Relaxed surfaces of CoNi2Bi2S2 (I212121)

Miller indices refer to the conventional cell with roughly a = 8.0 Å, b = 8.0 Å, c = 8.0 Å. A slab's termination, or an adsorbate's site, needn't be the most stable one. Unless it was free, the lattice is the bulk crystal's, which may come from another functional.

A (101) slab (16 Bi, 8 Co, 16 Ni and 16 S atoms), relaxed in RPBE with the first 22 atoms held:
56
Lattice="7.0476 0 0 2.35 13.2894 0 0 0 25.9676" pbc="T T F"
Co 2.166 3.452 11.425
Co 6.865 10.097 11.425
Bi 4.596 1.761 11.499
Bi 2.247 8.405 11.499
S 1.186 1.499 11.563
Bi 6.986 5 11.581
S 5.885 8.144 11.563
Bi 4.638 11.645 11.581
S 3.523 5.139 11.754
S 8.221 11.784 11.754
Ni 6.906 2.505 12.984
Ni 4.557 9.149 12.984
S 3.469 0.193 14.213
S 8.168 6.838 14.213
Bi 2.184 3.413 14.387
S 5.515 3.422 14.405
S 3.166 10.066 14.405
Bi 6.882 10.057 14.387
Bi 6.974 0.079 14.469
Co 7.03 4.996 14.543
Bi 4.625 6.724 14.469
Co 4.681 11.641 14.543
Ni 7.241 12.3 7.644
S 5.842 3.403 8.412
S 8.208 6.618 8.382
S 3.499 10.028 8.414
S 3.305 0.091 8.505
Bi 7.123 9.902 8.696
Bi 9.36 13.271 8.708
Bi 2.359 3.374 8.763
Bi 4.686 6.746 8.792
Co 4.801 1.578 8.956
Co 2.489 8.187 8.952
Ni 7.029 2.526 10.056
Ni 4.689 4.298 10.072
Ni 2.252 5.823 10.11
Ni 4.675 9.178 10.075
Ni 2.359 10.881 10.123
Ni 6.847 12.57 10.235
Ni 7.022 12.413 15.67
Ni 6.935 2.629 15.873
Ni 2.207 5.868 15.871
Ni 6.993 7.639 15.901
Ni 4.557 9.234 15.863
Ni 2.333 1.044 15.972
Co 6.558 0.293 17.045
Co 4.424 6.843 17.011
Bi 4.518 2.234 17.155
Bi 6.897 5.171 17.204
Bi 2.292 8.377 17.197
Bi 4.199 11.81 17.211
S 5.77 8.461 17.548
S 0.993 1.78 17.583
S 3.347 5.096 17.599
S 7.913 11.762 17.605
Ni 6.324 13.137 17.933

A (101) slab with H added as an adsorbate (16 Bi, 8 Co, 1 H, 16 Ni and 16 S atoms), relaxed in RPBE with the first 39 atoms held:
57
Lattice="7.0476 0 0 2.35 13.2894 0 0 0 25.9676" pbc="T T F"
Ni 6.324 13.138 6.784
S 0.993 1.779 7.134
S 3.347 5.096 7.119
S 7.913 11.762 7.113
S 5.77 8.461 7.17
Bi 6.896 5.17 7.514
Bi 2.292 8.376 7.52
Bi 4.199 11.81 7.507
Bi 4.518 2.234 7.563
Co 6.557 0.292 7.673
Co 4.424 6.843 7.706
Ni 2.333 1.044 8.746
Ni 6.935 2.629 8.845
Ni 2.207 5.868 8.847
Ni 6.993 7.639 8.816
Ni 4.557 9.234 8.854
Ni 7.022 12.413 9.048
Bi 6.974 0.079 10.249
Co 7.03 4.996 10.175
Bi 4.625 6.724 10.249
Co 4.681 11.641 10.175
Bi 2.184 3.413 10.331
S 5.515 3.422 10.313
S 3.166 10.066 10.313
Bi 6.882 10.057 10.331
S 3.469 0.193 10.504
S 8.168 6.838 10.504
Ni 6.906 2.505 11.734
Ni 4.557 9.149 11.734
S 3.523 5.139 12.963
S 8.221 11.784 12.963
Bi 6.986 5 13.137
Bi 4.638 11.645 13.137
S 1.186 1.499 13.155
Bi 4.596 1.761 13.219
S 5.885 8.144 13.155
Bi 2.247 8.405 13.219
Co 2.166 3.452 13.293
Co 6.865 10.097 13.293
Ni 6.881 12.54 14.514
Ni 7.003 2.597 14.608
Ni 2.25 5.821 14.604
Ni 4.654 9.188 14.612
Ni 2.343 10.841 14.583
Ni 4.671 4.288 14.652
Co 4.855 1.537 15.762
Co 2.5 8.179 15.771
Bi 2.309 3.405 15.944
Bi 4.689 6.752 15.908
Bi 7.117 9.945 16.038
Bi 9.309 13.212 16.03
S 3.277 0.099 16.168
S 5.834 3.38 16.303
S 1.181 6.605 16.349
S 3.504 10.024 16.296
Ni 7.218 12.336 17.17
H 8.309 11.716 18.017

A (101) slab with H added as an adsorbate (16 Bi, 8 Co, 1 H, 16 Ni and 16 S atoms), relaxed in RPBE with the first 39 atoms held:
57
Lattice="7.0476 0 0 2.35 13.2894 0 0 0 25.9676" pbc="T T F"
Ni 7.248 12.299 6.398
S 8.208 6.617 7.132
S 5.843 3.403 7.162
S 3.499 10.028 7.164
S 3.308 0.091 7.252
Bi 7.123 9.901 7.447
Bi 2.359 3.374 7.514
Bi 4.685 6.745 7.543
Bi 9.365 13.273 7.46
Co 4.804 1.577 7.706
Co 2.488 8.187 7.702
Ni 7.029 2.527 8.807
Ni 4.689 4.298 8.822
Ni 4.674 9.178 8.825
Ni 2.252 5.823 8.86
Ni 2.358 10.882 8.872
Ni 6.847 12.57 8.985
Bi 4.596 1.761 10.249
Co 2.166 3.452 10.175
Bi 2.247 8.405 10.249
Co 6.865 10.097 10.175
S 1.186 1.499 10.313
Bi 6.986 5 10.331
S 5.885 8.144 10.313
Bi 4.638 11.645 10.331
S 3.523 5.139 10.504
S 8.221 11.784 10.504
Ni 6.906 2.505 11.734
Ni 4.557 9.149 11.734
S 3.469 0.193 12.963
S 8.168 6.838 12.963
Bi 2.184 3.413 13.137
Bi 6.882 10.057 13.137
Bi 6.974 0.079 13.219
S 5.515 3.422 13.155
Bi 4.625 6.724 13.219
S 3.166 10.066 13.155
Co 7.03 4.996 13.293
Co 4.681 11.641 13.293
Ni 6.969 12.471 14.514
Ni 2.207 1.008 14.59
Ni 6.941 2.633 14.605
Ni 2.186 5.861 14.623
Ni 6.973 7.633 14.644
Ni 4.568 9.249 14.62
Co 6.668 0.252 15.771
Co 4.39 6.86 15.756
Bi 6.844 5.118 15.94
Bi 2.277 8.383 15.917
Bi 4.446 1.801 16.037
Bi 4.511 11.858 16.038
S 8.159 11.577 16.183
S 1.018 1.809 16.292
S 5.764 8.447 16.305
S 3.32 5.126 16.357
Ni 6.697 12.821 17.163
H 3.424 0.395 17.997
